Relaxed point defects in Sc2SnSb (Cmcm)

Each is one defect in a periodic cell, named by the atoms that it adds and removes. Nearby atoms may have rearranged, and its site needn't be the most stable one. Unless it was free, the lattice is the bulk crystal's, which may come from another functional.

One interstitial N atom (NSb12Sc24Sn12), relaxed in r2SCAN with the lattice free:
49
Lattice="8.4485 0 -8.3098 -4.2228 0 16.6212 -19.01 -11.3261 12.4639" pbc="T T T"
Sb 0.028 -4.213 -1.035
Sc 4.285 -1.361 -0.944
Sc -2.086 -4.177 1.042
Sn 2.139 -1.047 1.055
Sb -4.191 -4.226 3.123
Sc -0.008 -1.361 3.054
Sc -10.553 -9.93 5.195
Sb -6.302 -7.096 5.211
Sc -6.292 -4.214 5.212
Sc -2.085 -4.163 5.21
Sn 1.912 -1.175 5.196
Sn -2.085 -1.117 5.21
Sn -12.651 -10.199 7.289
Sc -8.417 -7.125 7.286
Sb -4.191 -4.213 7.303
Sc -0.003 -1.369 7.338
Sn 2.136 -1.07 9.332
Sc -14.766 -9.949 9.369
Sc -10.528 -9.949 9.359
Sb -10.528 -7.093 9.358
Sb -6.31 -7.084 9.365
Sc -6.31 -4.178 9.365
Sc -2.085 -4.177 9.378
Sn -2.081 -1.07 9.4
Sn -12.642 -10.199 11.439
Sc -12.64 -7.134 11.44
Sc -8.423 -7.124 11.436
Sb -8.428 -4.213 11.427
Sc 0.058 -1.369 11.393
Sn -16.842 -10.186 11.475
Sb -4.198 -4.213 11.455
Sc -4.192 -1.336 11.546
Sc -14.741 -9.93 13.533
Sb -10.534 -7.061 13.52
Sc -6.328 -4.214 13.518
Sn -1.857 -1.175 13.535
N -4.197 -0.784 13.521
Sc -4.202 -1.336 15.495
Sn -16.9 -10.186 15.563
Sn -12.612 -10.185 15.587
Sc -12.645 -7.124 15.603
Sc -8.428 -7.134 15.6
Sb -8.429 -4.226 15.606
Sc -14.758 -10.022 17.675
Sb -10.54 -7.093 17.681
Sn -16.904 -10.185 19.762
Sc -12.651 -7.125 19.754
Sc -18.982 -9.905 21.83
Sb -14.766 -7.096 21.828

One interstitial Zn atom (Sb18Sc36Sn18Zn), relaxed in r2SCAN with the lattice free:
73
Lattice="0 0 -12.475 6.3412 11.3166 0 25.3648 22.6331 0" pbc="T T T"
Zn 2.115 2.776 -11.438
Sb 4.258 4.266 -11.438
Sc 4.221 7.174 -11.438
Sn 8.456 10.186 -11.438
Sc 10.687 12.617 -11.438
Sb 14.797 15.523 -11.438
Sc 14.797 18.438 -11.438
Sc 19.032 18.491 -11.438
Sn 19.031 21.511 -11.438
Sn 23.246 21.511 -11.438
Sc 25.249 23.934 -11.438
Sc 21.138 23.989 -11.438
Sb 25.336 26.899 -11.438
Sb 6.338 7.066 -9.363
Sc 6.352 9.929 -9.356
Sc 10.56 9.929 -9.356
Sb 16.915 18.382 -9.363
Sc 21.138 21.263 -9.351
Sn 8.456 12.403 -9.322
Sn 12.709 12.411 -9.326
Sc 12.705 15.464 -9.336
Sc 16.889 15.464 -9.336
Sn 23.227 23.728 -9.326
Sb 27.479 29.749 -9.342
Sc 27.479 26.903 -9.14
Sc 4.237 7.13 -7.267
Sn 8.456 10.138 -7.26
Sc 10.562 12.665 -7.278
Sb 14.797 15.515 -7.28
Sc 14.797 18.423 -7.288
Sc 19.015 18.447 -7.267
Sn 19.02 21.494 -7.276
Sn 23.257 21.494 -7.276
Sc 25.374 23.982 -7.278
Sb 4.269 4.208 -7.24
Sc 21.138 23.976 -7.248
Sb 25.325 26.841 -7.24
Sb 6.353 7.049 -5.2
Sc 6.345 9.894 -5.2
Sc 10.566 9.894 -5.2
Sn 8.456 12.383 -5.2
Sn 12.669 12.384 -5.2
Sc 12.717 15.458 -5.2
Sc 16.877 15.458 -5.2
Sb 16.9 18.365 -5.2
Sc 21.138 21.223 -5.2
Sn 23.266 23.701 -5.2
Sc 27.479 26.779 -5.2
Sb 27.479 29.691 -5.2
Sb 4.269 4.208 -3.161
Sc 21.138 23.976 -3.153
Sb 25.325 26.841 -3.161
Sc 4.237 7.13 -3.134
Sn 8.456 10.138 -3.141
Sc 10.562 12.665 -3.123
Sb 14.797 15.515 -3.121
Sc 14.797 18.423 -3.113
Sc 19.015 18.447 -3.134
Sn 19.02 21.494 -3.125
Sn 23.257 21.494 -3.125
Sc 25.374 23.982 -3.123
Sc 27.479 26.903 -1.261
Sn 8.456 12.403 -1.079
Sn 12.709 12.411 -1.074
Sc 12.705 15.464 -1.064
Sc 16.889 15.464 -1.064
Sn 23.227 23.728 -1.074
Sb 27.479 29.749 -1.058
Sb 6.338 7.066 -1.038
Sc 6.352 9.929 -1.045
Sc 10.56 9.929 -1.045
Sb 16.915 18.382 -1.038
Sc 21.138 21.263 -1.05

One interstitial B atom (BSb18Sc36Sn18), relaxed in r2SCAN with the lattice free:
73
Lattice="0 0 -12.468 6.3114 11.2765 0 25.2456 22.5531 0.0001" pbc="T T T"
Sc 4.214 7.112 -11.597
Sb 4.214 4.192 -11.454
Sc 14.731 18.403 -11.454
Sc 18.943 18.403 -11.454
Sn 23.149 21.429 -11.468
Sn 8.422 10.148 -11.439
Sc 10.526 12.622 -11.433
Sb 14.719 15.491 -11.419
Sn 18.941 21.424 -11.439
Sc 21.061 23.902 -11.438
Sc 25.236 23.902 -11.438
Sb 25.267 26.767 -11.419
Sb 6.217 7.017 -9.358
Sc 6.301 9.885 -9.358
Sc 10.526 9.883 -9.358
Sn 8.412 12.333 -9.358
Sn 12.64 12.333 -9.358
Sc 12.599 15.361 -9.357
Sc 16.837 15.417 -9.357
Sb 16.837 18.325 -9.357
Sc 21.062 21.161 -9.357
Sn 23.149 23.645 -9.357
Sc 27.387 26.638 -9.357
Sb 27.457 29.57 -9.357
B 29.46 30.883 -9.357
Sb 4.214 4.192 -7.261
Sn 8.422 10.148 -7.276
Sc 10.526 12.622 -7.282
Sb 14.719 15.491 -7.296
Sc 14.731 18.403 -7.261
Sc 18.943 18.403 -7.261
Sn 18.941 21.424 -7.276
Sc 21.061 23.902 -7.277
Sc 25.236 23.902 -7.277
Sb 25.267 26.767 -7.295
Sn 23.149 21.429 -7.247
Sc 4.214 7.112 -7.118
Sb 6.354 7.048 -5.164
Sc 6.314 9.895 -5.205
Sc 10.526 9.905 -5.195
Sn 8.419 12.376 -5.207
Sn 12.633 12.376 -5.207
Sc 12.636 15.416 -5.193
Sc 16.837 15.433 -5.219
Sb 16.837 18.334 -5.217
Sc 21.049 21.172 -5.205
Sn 23.149 23.672 -5.191
Sc 27.35 26.693 -5.193
Sb 27.321 29.601 -5.164
Sb 4.214 4.216 -3.123
Sc 4.214 7.118 -3.123
Sn 8.418 10.18 -3.123
Sc 10.526 12.647 -3.123
Sb 14.749 15.497 -3.123
Sc 14.768 18.401 -3.123
Sc 18.906 18.401 -3.123
Sn 23.149 21.448 -3.123
Sn 18.945 21.456 -3.123
Sc 21.04 23.939 -3.123
Sc 25.257 23.939 -3.123
Sb 25.237 26.774 -3.123
Sb 6.354 7.048 -1.083
Sc 10.526 9.905 -1.052
Sc 12.636 15.416 -1.053
Sn 23.149 23.672 -1.056
Sc 27.35 26.693 -1.053
Sb 27.321 29.601 -1.083
Sc 6.314 9.895 -1.042
Sn 8.419 12.376 -1.04
Sn 12.633 12.376 -1.04
Sc 16.837 15.433 -1.028
Sb 16.837 18.334 -1.03
Sc 21.049 21.172 -1.042

One interstitial Li atom (LiSb18Sc36Sn18), relaxed in r2SCAN with the lattice free:
73
Lattice="0 0 -12.4373 6.3504 11.3023 0 25.4014 22.6045 0" pbc="T T T"
Sb 4.256 4.221 -11.403
Sc 4.385 7.23 -11.403
Sn 8.478 10.179 -11.403
Sc 10.587 12.672 -11.403
Sb 14.829 15.53 -11.403
Sc 14.829 18.435 -11.403
Sc 18.923 18.532 -11.403
Sn 19.059 21.521 -11.403
Sn 23.299 21.521 -11.403
Sc 21.179 23.987 -11.403
Sc 25.421 23.974 -11.403
Sb 25.401 26.826 -11.403
Li 27.53 28.255 -11.403
Sb 6.386 7.077 -9.305
Sc 6.364 9.93 -9.328
Sc 10.592 9.93 -9.328
Sn 8.478 12.385 -9.325
Sn 12.708 12.417 -9.327
Sc 12.72 15.469 -9.327
Sc 16.938 15.469 -9.327
Sb 16.922 18.38 -9.305
Sc 21.179 21.239 -9.331
Sn 23.3 23.719 -9.327
Sb 27.53 29.685 -9.299
Sc 27.53 26.666 -9.17
Sc 10.597 12.669 -7.251
Sb 14.829 15.521 -7.264
Sn 19.064 21.494 -7.259
Sn 23.294 21.494 -7.259
Sc 21.179 23.974 -7.259
Sc 25.411 23.971 -7.251
Sb 4.275 4.22 -7.228
Sc 4.254 7.133 -7.242
Sn 8.478 10.187 -7.249
Sc 14.829 18.433 -7.237
Sc 19.053 18.435 -7.242
Sb 25.382 26.825 -7.228
Sb 6.363 7.074 -5.185
Sc 6.356 9.924 -5.185
Sc 10.601 9.924 -5.185
Sn 8.478 12.397 -5.185
Sn 12.718 12.4 -5.185
Sc 12.74 15.464 -5.185
Sc 16.917 15.464 -5.185
Sb 16.944 18.377 -5.185
Sc 21.179 21.222 -5.185
Sn 23.29 23.703 -5.185
Sc 27.53 26.765 -5.185
Sb 27.53 29.675 -5.185
Sb 4.275 4.22 -3.141
Sc 4.254 7.133 -3.127
Sn 8.478 10.187 -3.12
Sc 10.597 12.669 -3.119
Sb 14.829 15.521 -3.106
Sc 14.829 18.433 -3.132
Sc 19.053 18.435 -3.127
Sn 19.064 21.494 -3.11
Sn 23.294 21.494 -3.11
Sc 21.179 23.974 -3.11
Sc 25.411 23.971 -3.119
Sb 25.382 26.825 -3.141
Sc 27.53 26.666 -1.199
Sb 6.386 7.077 -1.065
Sb 16.922 18.38 -1.065
Sb 27.53 29.685 -1.07
Sc 6.364 9.93 -1.042
Sc 10.593 9.93 -1.042
Sn 8.478 12.385 -1.044
Sn 12.708 12.417 -1.042
Sc 12.72 15.469 -1.042
Sc 16.938 15.469 -1.042
Sc 21.179 21.239 -1.038
Sn 23.3 23.719 -1.042

One interstitial H atom (HSb18Sc36Sn18), relaxed in r2SCAN with the lattice free:
73
Lattice="0 0 -12.3942 6.3522 11.2852 0 25.409 22.5703 0" pbc="T T T"
Sc 25.427 23.911 -11.463
Sb 4.25 4.208 -11.352
Sc 4.254 7.113 -11.352
Sn 8.499 10.182 -11.363
Sb 14.844 15.493 -11.352
Sc 14.84 18.398 -11.352
Sc 19.075 18.389 -11.352
Sn 23.3 21.467 -11.363
Sc 10.645 12.65 -11.291
Sn 19.075 21.453 -11.338
Sc 21.153 23.935 -11.291
Sb 25.427 26.765 -11.346
Sb 6.371 7.061 -9.289
Sc 6.371 9.905 -9.305
Sc 10.597 9.899 -9.278
Sn 8.464 12.379 -9.302
Sc 12.723 15.443 -9.284
Sc 16.955 15.439 -9.284
Sb 16.958 18.342 -9.286
Sc 21.201 21.184 -9.278
Sn 23.334 23.664 -9.302
Sc 27.548 26.724 -9.284
Sb 27.545 29.627 -9.286
Sn 12.723 12.377 -9.239
Sb 4.254 4.205 -7.22
Sc 4.255 7.11 -7.22
Sn 8.474 10.169 -7.22
Sc 10.577 12.642 -7.22
Sb 14.839 15.49 -7.22
Sc 14.838 18.395 -7.22
Sc 19.075 18.389 -7.22
Sn 19.075 21.435 -7.22
Sn 23.324 21.454 -7.22
Sc 21.221 23.927 -7.22
Sc 25.427 23.929 -7.22
Sb 25.427 26.769 -7.22
Sb 6.371 7.061 -5.152
Sc 10.597 9.899 -5.162
Sn 12.723 12.377 -5.201
Sc 12.723 15.443 -5.156
Sc 16.955 15.439 -5.157
Sb 16.958 18.342 -5.155
Sc 21.201 21.184 -5.162
Sc 27.548 26.724 -5.157
Sb 27.545 29.627 -5.155
Sc 6.371 9.905 -5.136
Sn 8.464 12.379 -5.139
Sn 23.334 23.664 -5.139
Sb 4.25 4.208 -3.089
Sc 4.254 7.113 -3.089
Sn 8.499 10.182 -3.078
Sc 10.645 12.65 -3.15
Sb 14.844 15.493 -3.089
Sc 14.84 18.398 -3.089
Sc 19.075 18.389 -3.088
Sn 19.075 21.453 -3.103
Sn 23.3 21.467 -3.078
Sc 21.153 23.935 -3.15
Sb 25.427 26.765 -3.095
Sc 25.427 23.911 -2.977
Sb 6.371 7.044 -1.023
Sc 6.371 9.893 -1.023
Sc 10.621 9.91 -1.023
Sn 8.675 12.441 -1.023
Sn 12.723 12.383 -1.023
Sc 12.723 15.429 -1.023
Sc 16.97 15.458 -1.023
Sb 16.956 18.353 -1.023
Sc 21.177 21.195 -1.023
H 25.427 23.183 -1.023
Sn 23.123 23.726 -1.023
Sc 27.532 26.743 -1.023
Sb 27.547 29.638 -1.023

One interstitial F atom (FSb18Sc36Sn18), relaxed in r2SCAN with the lattice free:
73
Lattice="0 -0.1099 -12.4497 6.3318 11.3332 0.102 25.3271 22.6663 0.204" pbc="T T T"
Sb 4.224 4.102 -11.391
Sc 4.224 6.999 -11.441
Sn 8.409 10.098 -11.283
Sc 10.556 12.584 -11.285
Sb 14.789 15.447 -11.305
Sc 14.813 18.36 -11.314
Sc 18.962 18.36 -11.314
Sn 23.219 21.478 -11.318
Sn 19.034 21.431 -11.181
Sc 21.116 23.933 -11.2
Sc 25.322 23.933 -11.2
Sb 25.318 26.78 -11.203
Sb 6.4 6.931 -9.38
Sc 6.237 9.806 -9.19
Sc 10.556 9.858 -9.233
Sn 8.423 12.324 -9.229
Sn 12.688 12.324 -9.229
Sc 12.689 15.389 -9.221
Sc 16.887 15.427 -9.212
Sb 16.887 18.343 -9.209
Sb 27.375 29.598 -9.176
Sc 21.207 21.139 -9.088
Sn 23.219 23.72 -9.113
Sc 27.417 26.722 -9.119
F 29.551 31.599 -8.42
Sb 4.224 4.191 -7.267
Sc 4.224 7.129 -7.34
Sn 8.429 10.161 -7.171
Sc 10.556 12.663 -7.178
Sb 14.782 15.538 -7.138
Sc 14.77 18.437 -7.148
Sc 19.005 18.437 -7.148
Sn 19.014 21.494 -7.069
Sc 21.099 24.031 -7.03
Sc 25.34 24.031 -7.03
Sb 25.325 26.871 -7.036
Sn 23.219 21.874 -6.727
Sb 6.302 7.093 -5.195
Sc 10.556 9.963 -5.102
Sn 8.459 12.438 -5.078
Sn 12.652 12.438 -5.078
Sc 12.655 15.505 -5.074
Sc 16.887 15.591 -5.054
Sb 16.887 18.461 -5.067
Sc 6.386 9.948 -5.037
Sc 27.451 26.838 -4.972
Sb 27.473 29.759 -4.991
Sc 21.057 21.281 -4.935
Sn 23.219 23.967 -4.843
Sb 4.224 4.241 -3.099
Sc 4.224 7.152 -3.087
Sn 8.485 10.228 -2.992
Sc 10.556 12.719 -2.993
Sb 14.765 15.585 -2.994
Sc 14.76 18.493 -3.009
Sc 19.015 18.493 -3.009
Sn 18.958 21.562 -2.89
Sn 23.219 21.597 -2.933
Sc 21.052 24.07 -2.866
Sc 25.386 24.07 -2.866
Sb 25.342 26.918 -2.892
Sb 6.345 7.099 -1.022
Sc 6.349 9.958 -0.974
Sc 10.556 9.954 -0.886
Sn 8.46 12.443 -0.897
Sn 12.651 12.443 -0.897
Sc 12.661 15.516 -0.915
Sc 16.887 15.527 -0.927
Sb 16.887 18.438 -0.945
Sc 21.095 21.291 -0.872
Sn 23.219 23.799 -0.826
Sc 27.446 26.849 -0.813
Sb 27.43 29.766 -0.818

One interstitial O atom (OSb18Sc36Sn18), relaxed in r2SCAN with the lattice free:
73
Lattice="0 0 -12.4219 6.3634 11.2985 0 25.4543 22.5967 0" pbc="T T T"
Sc 25.414 23.986 -11.552
Sc 21.319 23.981 -11.47
Sb 4.24 4.203 -11.373
Sc 4.25 7.123 -11.389
Sn 8.425 10.171 -11.44
Sb 14.862 15.524 -11.394
Sc 14.847 18.427 -11.402
Sc 19.087 18.442 -11.393
Sn 19.106 21.536 -11.357
Sn 23.364 21.492 -11.406
Sb 25.451 26.838 -11.409
Sc 10.613 12.639 -11.234
Sb 6.375 7.094 -9.319
Sc 6.394 9.942 -9.319
Sc 10.533 9.978 -9.319
O 10.241 12.028 -9.319
Sn 13.074 12.496 -9.319
Sn 8.074 12.57 -9.319
Sc 12.747 15.494 -9.319
Sc 16.991 15.48 -9.319
Sb 16.968 18.386 -9.319
Sc 21.284 21.266 -9.319
Sn 23.417 23.739 -9.319
Sc 27.546 26.852 -9.319
Sb 27.571 29.728 -9.319
Sc 10.613 12.639 -7.403
Sb 4.24 4.203 -7.265
Sn 19.106 21.536 -7.28
Sc 4.25 7.123 -7.249
Sn 8.425 10.171 -7.197
Sb 14.862 15.524 -7.244
Sc 14.847 18.427 -7.236
Sc 19.087 18.442 -7.245
Sn 23.364 21.492 -7.231
Sc 21.319 23.981 -7.167
Sb 25.451 26.838 -7.228
Sc 25.414 23.986 -7.086
Sb 6.359 7.051 -5.172
Sc 10.618 9.922 -5.207
Sn 8.538 12.386 -5.176
Sn 12.727 12.383 -5.191
Sc 12.728 15.452 -5.189
Sc 16.971 15.473 -5.162
Sb 16.973 18.378 -5.174
Sc 21.212 21.213 -5.191
Sc 27.584 26.764 -5.172
Sb 27.579 29.666 -5.182
Sc 6.366 9.898 -5.134
Sn 23.339 23.689 -5.088
Sb 4.251 4.189 -3.108
Sc 4.239 7.097 -3.108
Sn 8.521 10.173 -3.108
Sc 10.634 12.648 -3.108
Sb 14.842 15.503 -3.108
Sc 14.848 18.405 -3.108
Sc 19.099 18.414 -3.108
Sn 23.315 21.433 -3.108
Sn 19.09 21.469 -3.108
Sc 25.5 23.949 -3.108
Sc 21.183 23.951 -3.108
Sb 25.466 26.805 -3.108
Sc 6.366 9.898 -1.082
Sc 16.971 15.473 -1.054
Sn 23.339 23.689 -1.128
Sb 6.359 7.051 -1.044
Sc 10.618 9.922 -1.008
Sn 8.538 12.386 -1.04
Sn 12.727 12.383 -1.025
Sc 12.728 15.452 -1.027
Sb 16.973 18.378 -1.042
Sc 21.212 21.213 -1.025
Sc 27.584 26.764 -1.043
Sb 27.579 29.666 -1.034

One interstitial He atom (HeSb18Sc36Sn18), relaxed in r2SCAN with the lattice free:
73
Lattice="0 0.0372 -12.4092 6.3534 11.3126 -0.034 25.4135 22.6252 -0.0681" pbc="T T T"
Sn 18.98 21.616 -11.485
Sn 23.386 21.616 -11.485
Sc 21.183 24.013 -11.465
Sc 25.434 24.027 -11.457
Sb 25.422 26.863 -11.452
Sb 4.237 4.238 -11.384
Sc 4.3 7.115 -11.377
Sn 8.476 10.211 -11.425
Sc 10.578 12.715 -11.423
Sb 14.829 15.552 -11.422
Sc 19.005 18.428 -11.412
Sc 14.829 18.461 -11.426
He 21.183 20.227 -11.154
Sn 8.476 12.409 -9.352
Sn 12.708 12.437 -9.351
Sc 12.713 15.495 -9.353
Sc 16.946 15.495 -9.353
Sc 21.183 21.243 -9.418
Sn 23.304 23.75 -9.385
Sc 27.536 26.762 -9.361
Sb 6.371 7.09 -9.309
Sc 6.365 9.942 -9.348
Sc 10.588 9.942 -9.348
Sb 16.934 18.403 -9.343
Sb 27.536 29.638 -9.333
Sn 8.476 10.193 -7.279
Sc 10.593 12.681 -7.284
Sb 14.829 15.532 -7.285
Sc 14.829 18.439 -7.275
Sc 19.063 18.438 -7.276
Sn 19.074 21.51 -7.328
Sn 23.291 21.51 -7.328
Sc 21.183 23.996 -7.321
Sc 25.419 23.994 -7.319
Sb 25.411 26.84 -7.308
Sb 4.248 4.215 -7.24
Sc 4.242 7.125 -7.242
Sn 23.3 23.724 -5.259
Sb 6.356 7.078 -5.181
Sc 6.351 9.928 -5.228
Sc 10.601 9.928 -5.228
Sn 8.476 12.416 -5.228
Sn 12.713 12.412 -5.225
Sc 12.715 15.48 -5.214
Sc 16.944 15.48 -5.214
Sb 16.95 18.39 -5.215
Sc 21.183 21.241 -5.244
Sc 27.536 26.794 -5.244
Sb 27.536 29.701 -5.248
Sn 8.476 10.196 -3.176
Sc 10.584 12.686 -3.162
Sc 14.829 18.439 -3.159
Sc 19.071 18.443 -3.15
Sn 19.055 21.514 -3.189
Sn 23.311 21.514 -3.189
Sc 21.183 23.996 -3.19
Sc 25.428 23.998 -3.196
Sb 25.418 26.848 -3.182
Sb 4.241 4.223 -3.114
Sc 4.235 7.131 -3.116
Sb 14.829 15.53 -3.146
Sc 21.183 21.28 -1.157
Sb 6.365 7.078 -1.059
Sc 6.384 9.931 -1.104
Sc 10.569 9.931 -1.105
Sn 8.476 12.413 -1.087
Sn 12.698 12.441 -1.102
Sc 12.71 15.483 -1.08
Sc 16.949 15.483 -1.08
Sb 16.94 18.391 -1.093
Sn 23.314 23.754 -1.136
Sc 27.536 26.795 -1.123
Sb 27.536 29.718 -1.091

One interstitial C atom (CSb18Sc36Sn18), relaxed in r2SCAN with the lattice free:
73
Lattice="0 0 -12.4611 6.3307 11.3184 0 25.3227 22.6369 0" pbc="T T T"
Sn 8.481 10.215 -11.473
Sc 10.561 12.717 -11.474
Sn 23.187 21.533 -11.473
Sc 21.107 24.036 -11.474
Sb 4.23 4.251 -11.434
Sc 4.236 7.157 -11.434
Sb 14.777 15.569 -11.434
Sc 14.771 18.476 -11.434
Sc 18.999 18.482 -11.437
Sn 18.999 21.549 -11.42
Sc 25.33 24.013 -11.433
Sb 25.33 26.901 -11.425
Sb 6.338 7.119 -9.352
Sc 6.338 10.049 -9.352
Sc 10.54 9.98 -9.352
Sn 8.568 12.534 -9.352
Sn 12.669 12.462 -9.352
Sc 12.669 15.525 -9.352
Sc 16.884 15.57 -9.352
Sb 16.881 18.463 -9.352
Sc 21.128 21.299 -9.352
C 25.33 23.521 -9.352
Sn 23.1 23.853 -9.352
Sc 27.445 26.889 -9.352
Sb 27.449 29.781 -9.352
Sb 4.23 4.251 -7.27
Sc 4.236 7.157 -7.271
Sb 14.777 15.569 -7.27
Sc 14.771 18.476 -7.271
Sc 18.999 18.482 -7.267
Sn 18.999 21.549 -7.285
Sc 25.33 24.013 -7.272
Sb 25.33 26.901 -7.28
Sn 8.481 10.215 -7.231
Sc 10.561 12.717 -7.23
Sn 23.187 21.533 -7.231
Sc 21.107 24.036 -7.23
Sb 6.338 7.089 -5.194
Sc 6.338 9.933 -5.191
Sc 10.577 9.928 -5.192
Sn 8.464 12.402 -5.171
Sn 12.669 12.429 -5.189
Sc 12.669 15.499 -5.194
Sc 16.889 15.495 -5.202
Sb 16.891 18.4 -5.195
Sc 21.091 21.246 -5.192
Sn 23.204 23.72 -5.171
Sc 27.44 26.813 -5.202
Sb 27.438 29.718 -5.195
Sb 4.225 4.224 -3.122
Sc 4.224 7.128 -3.122
Sn 8.456 10.191 -3.122
Sc 10.577 12.688 -3.122
Sb 14.782 15.542 -3.122
Sc 14.783 18.447 -3.122
Sc 18.999 18.45 -3.122
Sn 18.999 21.512 -3.122
Sn 23.212 21.51 -3.122
Sc 21.091 24.006 -3.122
Sc 25.33 24.001 -3.122
Sb 25.33 26.849 -3.122
Sc 6.338 9.933 -1.053
Sc 10.577 9.928 -1.052
Sn 8.464 12.402 -1.072
Sn 12.669 12.429 -1.055
Sc 21.091 21.246 -1.052
Sn 23.204 23.72 -1.072
Sb 6.338 7.089 -1.05
Sc 12.669 15.499 -1.049
Sc 16.889 15.495 -1.042
Sb 16.891 18.4 -1.048
Sc 27.44 26.813 -1.042
Sb 27.438 29.718 -1.048
